Relaxed structures from a DFT study of these cases:
- As on Ga's site with added H near the interface of Al2O3 on As-terminated In0.5Ga0.5As(001)
- As on Ga's site near the interface of Al2O3 on As-terminated In0.5Ga0.5As(001)

They can include metastable forms and reference structures, such as a clean host or a free molecule. Learned potentials proposed many of the starting structures, and made any amorphous part.

A periodic cell (Al58As56Ga24H5In24O81, charge +1), relaxed in HSE06:
248
Lattice="11.849 0 0 0 11.7451 0 -0.5169 -0.4714 31.2563" pbc="T T T"
As 0.92 0.744 0.214
As 7.95 2.09 0.233
As 4.154 4.741 0.196
As 8.111 7.754 0.262
As 10.646 4.85 0.384
H 5.257 5.771 0.388
As 0.652 6.519 0.464
As 3.449 9.348 0.632
As 9.585 9.706 0.635
In 11.801 2.772 1.536
In 5.785 8.738 1.523
Ga 2.652 11.486 1.582
Ga 8.512 0.021 1.722
In 5.716 2.962 1.653
Ga 9.003 5.947 1.85
Ga 2.617 5.757 1.86
In 11.685 8.623 1.853
As 4.112 1.327 2.99
As 10.079 1.405 3.084
As 7.375 4.426 3.098
As 4.187 7.213 3.162
As 7.232 10.191 3.178
As 1.407 4.158 3.251
As 1.386 10.143 3.278
As 10.137 7.306 3.498
In 5.654 -0.062 4.613
Ga 2.849 2.777 4.612
Ga 8.683 2.844 4.554
Ga 2.802 8.655 4.647
In 11.578 11.631 4.623
In 5.708 5.736 4.67
In 11.714 5.658 4.747
Ga 8.622 8.768 4.726
As 1.397 1.368 6.043
As 7.312 1.374 6.064
As 4.171 4.217 6.148
As 10.016 4.252 6.138
As 4.127 10.169 6.123
As 1.461 7.184 6.154
As 7.267 7.247 6.151
As 10.013 10.201 6.156
Ga 2.792 -0.027 7.495
In 11.587 8.606 7.517
Ga 8.658 -0.074 7.581
In 5.762 2.782 7.629
In 11.657 2.796 7.569
Ga 2.769 5.674 7.594
Ga 8.663 5.767 7.583
In 5.721 8.739 7.638
As 1.164 10.405 8.817
As 10.029 1.371 9.048
As 4.15 1.31 9.092
As 1.402 4.244 9.067
As 7.323 4.296 9.082
As 4.163 7.144 9.052
As 10.041 7.199 9.089
As 7.347 10.182 9.083
H 2.115 9.582 9.686
Ga 2.783 2.797 10.537
Ga 8.698 2.831 10.521
In 11.613 5.667 10.522
In 5.766 -0.139 10.579
In 11.568 -0.044 10.596
In 5.729 5.702 10.595
Ga 8.69 8.702 10.563
Ga 3.064 8.252 10.904
As 1.389 1.378 12.006
As 7.359 1.393 12.021
As 7.305 7.22 12.02
As 4.228 10.056 12.045
As 4.133 4.22 12.071
As 10.075 4.196 12.053
As 1.316 7.066 12.097
As 10.079 10.148 12.052
Ga 2.774 -0.17 13.338
Ga 8.659 5.697 13.416
Ga 8.758 -0.029 13.494
In -0.197 8.662 13.55
In -0.175 2.779 13.619
In 5.803 2.822 13.574
Ga 2.684 5.591 13.561
In 5.793 8.617 13.663
As 4.143 1.234 14.8
As 1.424 10.236 14.841
As 4.015 7.098 14.95
As 9.97 7.129 14.884
As 7.418 10.277 14.924
As 7.316 4.408 15.065
As 10.122 1.331 15.157
As 1.365 4.211 15.186
Ga 2.854 8.845 16.292
Ga 8.784 8.768 16.332
In 5.621 -0.2 16.4
Ga 2.78 2.496 16.437
Ga 8.698 2.927 16.492
In 11.517 5.784 16.509
In -0.091 -0.232 16.63
In 5.519 5.704 16.596
As 0.745 7.975 17.501
As 6.577 7.964 17.512
H 8.428 0.32 17.746
As 2.134 0.537 17.79
As 7.319 1.356 17.785
As 4.571 3.498 17.755
As 10.646 9.464 17.923
As 4.674 9.585 17.861
As 9.99 4.499 18.252
H 1.07 7.687 18.951
Al 3.02 3.95 19.449
O 9.616 -0.234 19.739
O 1.419 4.663 19.752
O 6.882 5.909 19.827
Al -0.152 3.746 19.872
Al 6.922 7.854 19.912
O 0.006 1.961 19.956
Al 8.635 5.72 19.979
Al 1.576 1.049 20.082
Al 7.473 1.749 20.221
O 6.949 9.629 20.181
O 4.544 0.35 20.31
O 8.78 7.493 20.395
Al 10.411 1.056 20.504
O 9.144 2.342 20.52
Al 8.346 10.677 20.515
O 2.76 2.486 20.629
O 3.832 5.169 20.556
O 6.095 2.793 20.712
Al 5.65 10.832 20.651
Al 4.503 1.955 20.773
Al 5.48 5.759 20.88
O 7.145 0.169 20.969
Al 2.142 5.843 21.044
O 5.459 7.525 21.088
O 1.133 -0.123 21.279
O 2.643 7.521 21.407
O 11.158 3.868 21.592
O 8.75 4.964 21.602
O 0.403 6.386 21.599
Al 9.845 8.25 21.662
O -0.304 8.885 21.846
O 9.142 9.879 21.874
Al 9.345 3.329 22.016
Al 4.146 8.326 22.014
O 4.745 10.042 22.023
O 10.507 0.75 22.28
O 6.247 5.132 22.402
Al 1.089 7.851 22.388
Al 0.647 10.399 22.368
O 4.414 2.657 22.5
Al 6.181 3.333 22.462
O 2.002 4.766 22.499
O 7.798 2.553 22.635
Al 0.203 4.988 22.633
Al 2.726 3.209 22.769
Al 7.93 5.896 22.921
O 9.272 7.172 22.982
O 1.933 9.397 23.027
Al 9.735 10.848 23.227
Al 11.422 1.852 23.333
O 1.249 2.432 23.308
Al 4.797 10.98 23.589
O 5.898 0.751 23.748
O 10.109 3.006 23.67
O 4.108 7.726 23.717
O 11.41 10.731 23.819
O 8.474 0.026 24.014
Al 7.479 1.486 24.011
O 3.546 0.516 24.12
O 1.242 7.295 24.086
O 7.089 7.045 24.238
O 6.125 3.156 24.309
O -0.394 5.171 24.318
Al 4.646 1.94 24.439
O 8.323 4.855 24.38
O 6.132 10.011 24.375
O 9.045 9.442 24.517
O 3.233 3.3 24.616
Al 8.804 7.72 24.619
Al 2.583 8.569 24.556
Al 5.392 7.185 24.786
Al 9.967 4.294 24.895
O 3.767 9.97 24.851
O -0.02 1.4 25.006
Al 7.711 10.454 24.959
Al 6.682 4.641 25.096
Al 1.532 2.387 25.21
O 5.111 5.48 25.259
Al 0.824 6.087 25.325
Al -0.124 -0.284 25.396
Al 3.026 -0.296 25.672
O 7.906 1.672 25.801
Al 3.602 4.615 25.808
O 2.482 5.903 25.942
O 9.583 6.984 25.948
O 1.361 10.744 25.936
Al 5.321 9.847 25.994
O 0.998 3.685 26.236
O 2.467 1.302 26.28
O 4.948 1.976 26.258
O 5.331 8.09 26.317
O 2.228 8.436 26.31
O 9.868 3.456 26.443
O 10.332 0.048 26.482
Al 9.531 1.67 26.599
O 7.111 10.255 26.594
Al 6.563 2.342 26.749
O 6.822 4.104 26.743
O 0.305 6.701 26.917
O 4.418 11.11 26.877
Al 10.594 7.553 27.234
O 11.152 9.251 27.261
Al 1.142 9.553 27.336
O 3.518 3.854 27.448
Al 3.507 2.036 27.531
Al 2.16 6.987 27.468
Al 1.118 3.655 27.973
Al 5.215 7.618 28.05
Al 10.635 10.825 27.985
O 3.842 6.529 28.247
Al 9.699 3.712 28.295
Al 6.763 4.846 28.342
Al 7.694 10.024 28.256
O 9.383 1.938 28.367
O 6.908 2.026 28.412
O 6.596 6.58 28.428
O 8.399 8.47 28.382
O 0.474 11.12 28.375
O 1.862 2.128 28.613
O 1.789 8.448 28.65
Al 4.759 11.222 28.639
O 11.362 4.108 28.668
O 1.696 5.285 28.699
O 9.056 11.119 28.71
O 8.469 4.914 28.753
O 10.338 6.761 28.82
O 4.715 9.158 28.783
O 4.461 1.338 28.894
Al 3.623 4.892 28.965
O 6.554 11.18 29.009
Al 8.441 6.861 29.086
Al 8.006 0.811 29.191
O 5.432 4.096 29.211
O 2.99 11.041 29.189
Al 1.562 0.457 29.34
Al -0.076 5.743 29.305
Al 3.069 9.278 29.576
Al 5.68 2.355 29.679
H 9.475 9.445 30.461

A periodic cell (Al58As56Ga24H5In24O81, charge +1), relaxed in HSE06:
248
Lattice="11.849 0 0 0 11.7451 0 -0.5169 -0.4714 31.2563" pbc="T T T"
As 0.931 0.747 0.214
As 7.96 2.09 0.23
As 4.164 4.747 0.196
As 8.122 7.751 0.263
As 10.655 4.848 0.385
H 5.264 5.781 0.384
As 0.66 6.516 0.457
As 3.472 9.358 0.635
As 9.598 9.704 0.628
In 11.816 2.774 1.537
In 5.806 8.741 1.526
In 5.733 2.974 1.647
Ga 2.674 11.498 1.571
Ga 8.534 0.022 1.716
In 11.692 8.616 1.847
Ga 2.627 5.763 1.857
Ga 9.015 5.947 1.853
As 4.133 1.334 2.987
As 10.097 1.404 3.089
As 7.391 4.427 3.103
As 4.2 7.217 3.162
As 7.273 10.182 3.181
As 1.418 4.165 3.251
As 1.398 10.148 3.256
As 10.151 7.303 3.502
In 5.703 -0.051 4.587
Ga 2.875 2.796 4.603
Ga 8.703 2.844 4.56
Ga 2.791 8.657 4.627
In 11.585 11.605 4.618
In 5.724 5.741 4.67
In 11.725 5.659 4.759
Ga 8.654 8.76 4.754
As 1.385 1.386 6.034
As 7.336 1.375 6.073
As 4.176 10.152 6.093
As 4.185 4.226 6.151
As 10.031 4.246 6.15
As 1.469 7.195 6.151
As 7.279 7.243 6.161
As 10.047 10.198 6.19
Ga 3.054 0.187 7.302
Ga 8.674 -0.079 7.6
In 5.801 2.813 7.628
In 11.67 2.812 7.611
Ga 2.804 5.711 7.599
Ga 8.659 5.75 7.599
In 11.596 8.579 7.555
In 5.728 8.71 7.671
H 2.162 10.675 8.534
As 4.188 1.349 9.123
As 10.067 1.341 9.064
As 1.405 4.289 9.068
As 7.33 4.3 9.114
As 4.135 7.177 9.081
As 10.02 7.179 9.102
As 7.347 10.185 9.09
As 1.164 9.856 9.372
Ga 2.756 2.833 10.541
Ga 8.712 2.81 10.533
In 11.574 -0.082 10.65
In 5.698 5.731 10.597
In 11.605 5.686 10.564
Ga 8.679 8.697 10.577
In 5.762 11.576 10.619
Ga 2.785 8.488 10.68
As 1.389 1.389 12.008
As 7.349 1.392 12.027
As 7.29 7.221 12.027
As 4.175 10.035 12.011
As 4.126 4.229 12.073
As 10.065 4.191 12.063
As 1.329 7.091 12.089
As 10.042 10.143 12.091
Ga 2.787 -0.168 13.325
Ga 8.643 5.697 13.422
Ga 8.728 -0.029 13.52
Ga 2.665 5.615 13.546
In -0.181 2.783 13.628
In 5.788 2.825 13.577
In -0.206 8.642 13.552
In 5.744 8.63 13.63
As 4.13 1.239 14.806
As 1.413 10.244 14.828
As 9.952 7.126 14.893
As 7.38 10.266 14.924
As 3.999 7.103 14.951
As 7.301 4.409 15.069
As 10.114 1.331 15.16
As 1.364 4.22 15.183
Ga 8.762 8.77 16.33
Ga 2.836 8.852 16.287
In 5.602 -0.201 16.405
Ga 2.767 2.503 16.438
Ga 8.69 2.928 16.492
In 11.508 5.782 16.507
In -0.097 -0.236 16.627
In 5.502 5.709 16.596
As 0.729 7.978 17.497
As 6.559 7.966 17.516
H 8.418 0.317 17.739
As 2.126 0.543 17.792
As 7.31 1.354 17.781
As 4.563 3.496 17.76
As 10.629 9.466 17.919
As 4.657 9.585 17.868
As 9.983 4.498 18.253
H 1.057 7.692 18.947
Al 3.012 3.952 19.451
O 9.604 -0.232 19.739
O 1.411 4.663 19.754
O 6.876 5.907 19.829
Al -0.159 3.745 19.871
Al 6.914 7.852 19.913
O 0 1.96 19.961
Al 8.629 5.719 19.978
Al 1.571 1.049 20.086
Al 7.468 1.746 20.213
O 6.941 9.627 20.183
O 4.533 0.353 20.31
O 8.773 7.492 20.396
Al 10.404 1.054 20.503
O 9.138 2.341 20.52
Al 8.336 10.677 20.515
O 2.752 2.492 20.647
O 3.825 5.169 20.559
Al 5.638 10.831 20.642
O 6.095 2.795 20.71
Al 4.502 1.961 20.767
Al 5.475 5.757 20.881
O 7.134 0.169 20.965
Al 2.135 5.843 21.046
O 5.453 7.523 21.091
O 1.13 -0.124 21.283
O 2.636 7.521 21.41
O 11.153 3.867 21.593
O 8.746 4.963 21.601
O 0.397 6.385 21.602
Al 9.839 8.251 21.66
O -0.309 8.884 21.848
O 9.136 9.879 21.874
Al 9.341 3.328 22.015
Al 4.14 8.326 22.013
O 4.737 10.042 22.02
O 10.501 0.747 22.279
O 6.244 5.132 22.404
Al 1.082 7.849 22.392
Al 0.644 10.398 22.368
O 4.417 2.655 22.499
Al 6.181 3.332 22.46
O 1.997 4.763 22.5
O 7.796 2.552 22.637
Al 0.199 4.986 22.633
Al 2.72 3.201 22.746
Al 7.927 5.896 22.918
O 9.269 7.172 22.982
O 1.927 9.395 23.031
Al 9.732 10.851 23.223
Al 11.419 1.85 23.329
O 1.246 2.429 23.303
Al 4.794 10.98 23.584
O 10.106 3.002 23.669
O 4.103 7.726 23.717
O 5.896 0.748 23.752
O 11.407 10.732 23.819
O 8.471 0.024 24.013
Al 7.476 1.485 24.01
O 3.543 0.516 24.117
O 1.237 7.293 24.091
O 7.087 7.042 24.24
O 6.123 3.156 24.31
O -0.397 5.169 24.319
Al 4.642 1.941 24.433
O 8.322 4.856 24.378
O 6.128 10.007 24.372
O 9.042 9.44 24.517
O 3.228 3.298 24.609
Al 8.802 7.718 24.619
Al 2.58 8.568 24.557
Al 5.389 7.185 24.783
Al 9.964 4.292 24.891
O 3.763 9.97 24.85
O -0.022 1.402 25.004
Al 7.707 10.452 24.955
Al 6.679 4.645 25.09
Al 1.534 2.39 25.202
O 5.108 5.48 25.256
Al 0.824 6.08 25.327
Al -0.124 -0.282 25.394
Al 3.024 -0.295 25.668
O 7.906 1.672 25.8
Al 3.599 4.613 25.8
O 2.483 5.904 25.943
O 9.582 6.985 25.95
O 1.359 10.745 25.938
Al 5.317 9.847 25.99
O 0.999 3.688 26.231
O 2.465 1.304 26.276
O 4.946 1.976 26.255
O 5.329 8.089 26.315
O 2.226 8.437 26.311
O 9.868 3.456 26.44
O 10.332 0.048 26.481
Al 9.532 1.67 26.594
O 7.107 10.256 26.591
Al 6.562 2.345 26.741
O 6.822 4.107 26.739
O 0.305 6.696 26.923
O 4.417 11.111 26.874
Al 10.595 7.553 27.232
O 11.152 9.25 27.262
Al 1.142 9.554 27.337
O 3.519 3.854 27.443
Al 3.509 2.036 27.524
Al 2.164 6.989 27.466
Al 1.12 3.655 27.968
Al 5.218 7.619 28.047
Al 10.634 10.825 27.982
O 3.844 6.53 28.248
Al 9.7 3.713 28.289
Al 6.764 4.846 28.338
Al 7.691 10.026 28.252
O 9.384 1.938 28.364
O 6.908 2.03 28.407
O 6.597 6.58 28.429
O 8.393 8.473 28.385
O 0.473 11.12 28.378
O 1.862 2.128 28.609
Al 4.76 11.224 28.634
O 11.363 4.11 28.663
O 1.701 5.282 28.698
O 1.791 8.448 28.652
O 9.055 11.119 28.708
O 8.47 4.913 28.752
O 10.337 6.763 28.819
O 4.718 9.159 28.782
O 4.461 1.34 28.891
Al 3.624 4.892 28.959
O 6.554 11.185 29.006
Al 8.44 6.862 29.082
Al 8.007 0.813 29.183
O 5.433 4.096 29.208
O 2.99 11.041 29.186
Al 1.563 0.458 29.335
Al -0.072 5.747 29.292
Al 3.073 9.279 29.574
Al 5.681 2.355 29.672
H 9.493 9.433 30.453

A periodic cell (Al58As56Ga24H5In24O81, net moment 1 μB), relaxed in HSE06:
248
Lattice="11.849 0 0 0 11.7451 0 -0.5169 -0.4714 31.2563" pbc="T T T"
As 0.914 0.753 0.21
As 7.948 2.104 0.222
As 4.157 4.75 0.189
As 8.107 7.762 0.256
As 10.654 4.862 0.373
H 5.263 5.777 0.373
As 0.655 6.539 0.462
As 3.431 9.347 0.625
As 9.583 9.713 0.631
In 11.805 2.786 1.54
In 5.768 8.748 1.525
Ga 2.642 11.487 1.584
Ga 8.512 0.034 1.72
In 5.715 2.966 1.66
Ga 9.005 5.952 1.842
Ga 2.623 5.777 1.856
In 11.676 8.633 1.867
As 4.108 1.329 2.982
As 10.081 1.415 3.081
As 7.377 4.434 3.095
As 1.411 4.183 3.243
As 4.191 7.22 3.17
As 7.217 10.208 3.161
As 1.383 10.151 3.287
As 10.128 7.306 3.498
In 5.645 -0.057 4.624
Ga 2.849 2.795 4.602
Ga 8.686 2.852 4.56
In 11.578 11.646 4.641
In 5.715 5.741 4.683
Ga 2.801 8.662 4.664
Ga 8.599 8.775 4.711
In 11.721 5.673 4.762
As 1.408 1.393 6.028
As 7.306 1.384 6.064
As 4.171 4.22 6.146
As 10.025 4.255 6.141
As 4.127 10.172 6.136
As 9.979 10.209 6.128
As 1.458 7.199 6.172
As 7.272 7.254 6.156
Ga 2.768 -0.024 7.5
In 11.573 8.656 7.508
Ga 8.649 -0.073 7.586
In 5.76 2.79 7.643
In 11.667 2.796 7.581
Ga 2.794 5.694 7.612
Ga 8.673 5.771 7.596
In 5.705 8.714 7.661
As 1.098 10.475 8.762
As 10.014 1.387 9.046
As 4.152 1.302 9.095
As 1.408 4.253 9.073
As 7.328 4.303 9.092
As 4.173 7.129 9.084
As 10.063 7.207 9.09
As 7.338 10.181 9.088
H 1.962 9.438 9.774
Ga 2.787 2.793 10.54
Ga 8.694 2.836 10.523
In 5.751 -0.158 10.61
In 11.562 -0.031 10.57
In 5.724 5.708 10.599
In 11.636 5.688 10.554
Ga 8.698 8.701 10.562
Ga 2.911 8.386 10.777
As 1.399 1.361 12.006
As 7.37 1.38 12.025
As 7.316 7.214 12.024
As 10.103 10.141 12.049
As 4.143 4.21 12.079
As 10.085 4.191 12.057
As 1.369 7.038 12.127
As 4.244 10.017 12.066
Ga 2.806 -0.192 13.328
Ga 8.671 5.695 13.418
Ga 8.774 -0.046 13.493
In -0.167 8.63 13.531
In -0.154 2.772 13.617
In 5.808 2.806 13.571
Ga 2.684 5.562 13.579
In 5.801 8.612 13.663
As 4.147 1.225 14.813
As 1.438 10.223 14.84
As 9.984 7.125 14.891
As 7.447 10.253 14.934
As 4.028 7.078 14.961
As 7.322 4.397 15.066
As 10.142 1.318 15.156
As 1.383 4.176 15.221
Ga 2.866 8.829 16.292
Ga 8.812 8.759 16.347
In 5.64 -0.222 16.381
Ga 2.784 2.46 16.462
Ga 8.71 2.914 16.476
In 11.531 5.77 16.503
In -0.075 -0.252 16.629
In 5.53 5.688 16.604
As 0.761 7.957 17.511
As 6.588 7.955 17.517
H 8.439 0.311 17.742
As 2.145 0.507 17.819
As 7.33 1.346 17.773
As 4.577 3.472 17.787
As 10.669 9.448 17.944
As 4.689 9.582 17.869
As 9.988 4.499 18.252
H 1.092 7.66 18.959
Al 3.012 3.952 19.451
O 9.612 -0.237 19.745
O 1.413 4.664 19.754
O 6.883 5.903 19.834
Al -0.16 3.746 19.868
Al 6.921 7.85 19.911
O 0.003 1.959 19.961
Al 8.637 5.715 19.976
Al 1.574 1.047 20.093
Al 7.476 1.744 20.198
O 6.948 9.622 20.19
O 4.535 0.361 20.316
O 8.778 7.489 20.4
Al 10.409 1.053 20.505
O 9.143 2.338 20.524
Al 8.339 10.676 20.516
O 3.827 5.172 20.559
Al 5.636 10.829 20.626
Al 4.512 1.977 20.744
O 2.748 2.498 20.663
O 6.114 2.799 20.709
Al 5.479 5.755 20.881
O 7.135 0.169 20.954
Al 2.137 5.845 21.044
O 5.457 7.52 21.091
O 1.126 -0.117 21.297
O 2.639 7.524 21.406
O 11.157 3.865 21.593
O 8.752 4.961 21.603
O 0.399 6.387 21.601
Al 9.841 8.252 21.66
O -0.308 8.886 21.85
O 9.138 9.88 21.878
Al 9.344 3.327 22.017
Al 4.145 8.327 22.009
O 4.738 10.043 22.013
O 10.502 0.747 22.283
O 6.249 5.131 22.404
Al 1.086 7.852 22.387
Al 0.641 10.399 22.375
O 4.426 2.661 22.489
Al 6.188 3.329 22.458
O 2.001 4.765 22.497
O 7.803 2.554 22.645
Al 0.203 4.985 22.631
Al 2.724 3.197 22.725
Al 7.93 5.895 22.917
O 9.268 7.174 22.983
O 1.929 9.398 23.028
Al 9.732 10.854 23.225
Al 11.424 1.852 23.327
O 1.248 2.434 23.296
Al 4.795 10.983 23.578
O 10.112 3.004 23.671
O 4.105 7.729 23.714
O 5.897 0.75 23.753
O 11.404 10.728 23.825
O 8.469 0.026 24.016
Al 7.476 1.488 24.016
O 3.543 0.519 24.111
O 1.241 7.296 24.083
O 7.085 7.041 24.24
O 6.125 3.157 24.309
O -0.397 5.173 24.315
Al 4.642 1.946 24.429
O 8.324 4.857 24.378
O 6.127 10.008 24.367
O 9.039 9.44 24.519
O 3.23 3.299 24.601
Al 8.799 7.719 24.619
Al 2.581 8.571 24.554
Al 5.387 7.186 24.783
O 3.764 9.974 24.845
Al 9.966 4.294 24.893
O -0.012 1.401 24.997
Al 7.705 10.453 24.954
Al 6.679 4.647 25.089
Al 1.539 2.393 25.195
O 5.106 5.48 25.253
Al 0.823 6.087 25.319
Al -0.124 -0.278 25.396
Al 3.025 -0.291 25.665
O 7.904 1.675 25.803
Al 3.596 4.613 25.797
O 2.48 5.905 25.936
O 9.579 6.985 25.948
O 1.361 10.746 25.932
Al 5.316 9.849 25.987
O 0.999 3.688 26.224
O 2.467 1.307 26.272
O 4.943 1.982 26.252
O 5.326 8.092 26.312
O 2.228 8.438 26.306
O 9.867 3.458 26.442
O 10.334 0.058 26.482
Al 9.526 1.676 26.603
O 7.103 10.257 26.589
Al 6.558 2.349 26.743
O 6.821 4.111 26.737
O 0.302 6.708 26.905
O 4.416 11.114 26.87
Al 10.592 7.556 27.231
O 11.149 9.255 27.256
Al 1.141 9.556 27.332
O 3.51 3.858 27.441
Al 3.504 2.039 27.526
Al 2.155 6.987 27.465
Al 1.12 3.663 27.962
Al 5.211 7.623 28.046
Al 10.633 10.829 27.983
O 3.84 6.532 28.241
Al 9.699 3.717 28.299
Al 6.762 4.854 28.335
Al 7.69 10.027 28.251
O 9.381 1.943 28.369
O 6.903 2.028 28.404
O 6.593 6.587 28.423
O 8.399 8.475 28.372
O 0.473 11.124 28.37
O 1.858 2.132 28.604
O 1.785 8.451 28.644
Al 4.755 11.226 28.634
O 11.364 4.112 28.659
O 8.467 4.92 28.747
O 1.692 5.295 28.688
O 9.051 11.125 28.701
O 10.338 6.765 28.816
O 4.709 9.162 28.778
O 4.459 1.343 28.888
Al 3.622 4.896 28.961
O 6.549 11.18 29.005
Al 8.44 6.87 29.089
Al 8.001 0.816 29.192
O 5.43 4.1 29.197
O 2.986 11.045 29.182
Al 1.558 0.462 29.34
Al -0.082 5.744 29.313
Al 3.063 9.282 29.575
Al 5.678 2.361 29.677
H 9.49 9.439 30.458

A periodic cell (Al58As56Ga24H5In24O81, charge -1), relaxed in HSE06:
248
Lattice="11.849 0 0 0 11.7451 0 -0.5169 -0.4714 31.2563" pbc="T T T"
As 0.931 0.747 0.215
As 7.948 2.084 0.227
As 4.152 4.718 0.187
As 8.118 7.751 0.259
As 10.662 4.838 0.377
H 5.256 5.746 0.376
As 0.669 6.509 0.479
As 3.458 9.341 0.629
As 9.598 9.699 0.639
In 11.806 2.765 1.562
In 5.783 8.727 1.563
Ga 2.653 11.471 1.597
Ga 8.525 0.011 1.745
In 5.721 2.946 1.684
Ga 9.011 5.934 1.844
Ga 2.632 5.73 1.883
In 11.695 8.616 1.873
As 4.117 1.302 2.996
As 10.09 1.392 3.103
As 7.389 4.418 3.103
As 4.197 7.189 3.178
As 7.252 10.18 3.196
As 1.418 4.138 3.275
As 1.39 10.139 3.292
As 10.153 7.28 3.492
Ga 2.851 2.736 4.648
Ga 8.691 2.832 4.586
In 5.656 11.663 4.644
In 5.735 5.73 4.705
Ga 2.813 8.648 4.67
In 11.595 11.629 4.674
In 11.726 5.65 4.783
Ga 8.664 8.747 4.751
As 1.422 1.332 6.098
As 7.32 1.36 6.086
As 4.182 4.191 6.143
As 4.127 10.155 6.13
As 10.032 4.231 6.163
As 1.459 7.186 6.17
As 7.31 7.241 6.157
As 10.042 10.181 6.189
Ga 8.673 -0.097 7.619
In 11.681 2.781 7.611
Ga 2.783 5.66 7.596
Ga 8.685 5.76 7.617
In 11.643 8.637 7.617
Ga 2.746 11.613 7.61
In 5.761 2.769 7.663
In 5.713 8.705 7.658
As 4.18 7.083 9.016
As 1.314 10.209 9.034
As 4.148 1.304 9.115
As 10.06 1.341 9.076
As 1.385 4.272 9.093
As 7.327 4.293 9.107
As 10.068 7.179 9.122
H 4.27 10.054 9.112
As 7.344 10.178 9.103
Ga 3.273 9.135 10.037
Ga 2.788 2.815 10.532
Ga 8.735 2.838 10.531
In 5.756 -0.139 10.641
In 11.62 -0.12 10.588
In 5.694 5.707 10.612
Ga 8.713 8.713 10.56
In -0.144 5.77 10.652
As 1.532 7.272 11.926
As 1.381 1.389 12.004
As 7.388 1.415 12.03
As 7.299 7.226 12.013
As 4.107 4.236 12.099
As 10.093 4.227 12.054
As 4.209 10.091 12.102
As 10.098 10.132 12.086
Ga 2.766 -0.142 13.353
Ga 8.657 5.713 13.411
Ga 8.765 -0.033 13.489
Ga 2.592 5.704 13.467
In -0.115 8.56 13.463
In -0.17 2.798 13.611
In 5.793 2.829 13.559
In 5.749 8.602 13.637
As 4.133 1.26 14.825
As 1.405 10.226 14.84
As 9.976 7.147 14.875
As 7.406 10.261 14.907
As 3.991 7.087 14.967
As 7.307 4.417 15.065
As 10.135 1.333 15.155
As 1.38 4.243 15.17
Ga 8.795 8.78 16.318
Ga 2.849 8.855 16.295
In 5.619 -0.211 16.373
Ga 2.765 2.527 16.44
Ga 8.699 2.926 16.458
In 11.515 5.787 16.482
In -0.088 -0.243 16.621
In 5.515 5.71 16.595
As 0.734 7.974 17.513
As 6.574 7.973 17.52
H 8.43 0.321 17.73
As 2.123 0.569 17.805
As 7.321 1.357 17.757
As 4.569 3.489 17.796
As 10.64 9.465 17.939
As 4.685 9.603 17.89
As 9.983 4.511 18.252
H 1.048 7.661 18.963
Al 3 3.961 19.451
O 9.593 -0.227 19.752
O 1.403 4.672 19.762
O 6.88 5.903 19.838
Al -0.172 3.755 19.866
Al 6.915 7.848 19.909
O -0.008 1.968 19.976
Al 8.635 5.716 19.976
Al 1.565 1.057 20.092
Al 7.47 1.743 20.176
O 6.941 9.616 20.202
O 4.509 0.373 20.324
O 8.772 7.489 20.406
Al 10.397 1.059 20.506
O 9.131 2.341 20.529
Al 8.322 10.679 20.518
O 3.818 5.175 20.569
Al 5.608 10.825 20.59
Al 4.51 1.993 20.73
O 2.736 2.514 20.689
O 6.118 2.805 20.707
O 7.111 0.172 20.934
Al 5.475 5.753 20.881
Al 2.13 5.85 21.049
O 5.451 7.517 21.094
O 1.12 -0.113 21.295
O 2.631 7.53 21.409
O 11.148 3.87 21.597
O 8.747 4.965 21.607
O 0.392 6.392 21.607
Al 9.833 8.258 21.66
O -0.315 8.892 21.852
O 9.131 9.887 21.88
Al 9.338 3.33 22.019
Al 4.141 8.328 22.005
O 4.727 10.045 22.004
O 10.495 0.749 22.286
O 6.245 5.133 22.409
Al 1.079 7.857 22.389
Al 0.636 10.404 22.373
O 4.43 2.666 22.487
Al 6.189 3.33 22.457
O 1.994 4.768 22.502
Al 0.197 4.987 22.632
O 7.803 2.559 22.657
Al 2.717 3.191 22.692
Al 7.927 5.9 22.918
O 9.268 7.177 22.985
O 1.921 9.403 23.032
Al 9.73 10.864 23.221
Al 11.422 1.856 23.325
O 1.245 2.436 23.29
Al 4.793 10.986 23.566
O 10.11 3.006 23.675
O 4.101 7.731 23.712
O 5.893 0.751 23.756
O 11.4 10.733 23.825
O 8.465 0.029 24.017
Al 7.471 1.49 24.021
O 3.539 0.521 24.105
O 1.239 7.299 24.085
O 7.084 7.046 24.24
O 6.122 3.157 24.312
O -0.401 5.176 24.317
Al 4.636 1.95 24.424
O 8.322 4.861 24.382
O 6.124 10.008 24.36
O 9.038 9.442 24.52
O 3.227 3.298 24.596
Al 8.8 7.721 24.622
Al 2.579 8.574 24.554
Al 5.384 7.185 24.779
O 3.763 9.976 24.839
Al 9.964 4.294 24.897
Al 7.701 10.451 24.949
O -0.008 1.403 24.994
Al 6.677 4.645 25.089
Al 1.545 2.398 25.185
O 5.105 5.48 25.252
Al 0.824 6.087 25.318
Al -0.122 -0.274 25.396
Al 3.025 -0.289 25.659
O 7.899 1.673 25.809
Al 3.593 4.61 25.793
O 2.482 5.907 25.934
O 1.361 10.747 25.931
O 9.578 6.988 25.952
Al 5.312 9.849 25.98
O 1.001 3.691 26.218
O 2.466 1.308 26.268
O 4.94 1.984 26.251
O 5.322 8.092 26.307
O 2.231 8.44 26.308
O 9.864 3.458 26.446
O 10.336 0.062 26.483
Al 9.522 1.676 26.607
O 7.102 10.251 26.584
Al 6.553 2.349 26.75
O 6.82 4.11 26.738
O 0.303 6.713 26.899
O 4.416 11.115 26.865
Al 10.594 7.554 27.236
O 11.15 9.255 27.26
Al 1.143 9.558 27.334
O 3.508 3.858 27.439
Al 3.502 2.039 27.524
Al 2.152 6.986 27.467
Al 1.121 3.664 27.957
Al 5.208 7.621 28.042
Al 10.633 10.83 27.984
O 3.838 6.53 28.241
Al 7.691 10.022 28.246
Al 9.698 3.714 28.308
Al 6.762 4.855 28.335
O 9.379 1.941 28.372
O 6.9 2.027 28.41
O 6.592 6.588 28.418
O 8.405 8.471 28.37
O 0.474 11.126 28.368
O 1.858 2.132 28.6
O 1.786 8.452 28.646
Al 4.754 11.224 28.629
O 11.366 4.106 28.657
O 8.467 4.92 28.747
O 1.69 5.296 28.686
O 9.049 11.123 28.697
O 10.345 6.759 28.822
O 4.709 9.162 28.769
O 4.459 1.342 28.886
Al 3.622 4.893 28.963
O 6.548 11.176 28.996
Al 8.444 6.869 29.098
Al 7.995 0.811 29.198
O 5.431 4.101 29.195
O 2.986 11.042 29.176
Al 1.559 0.462 29.342
Al -0.082 5.731 29.335
Al 3.068 9.28 29.579
Al 5.674 2.36 29.687
H 9.497 9.44 30.465
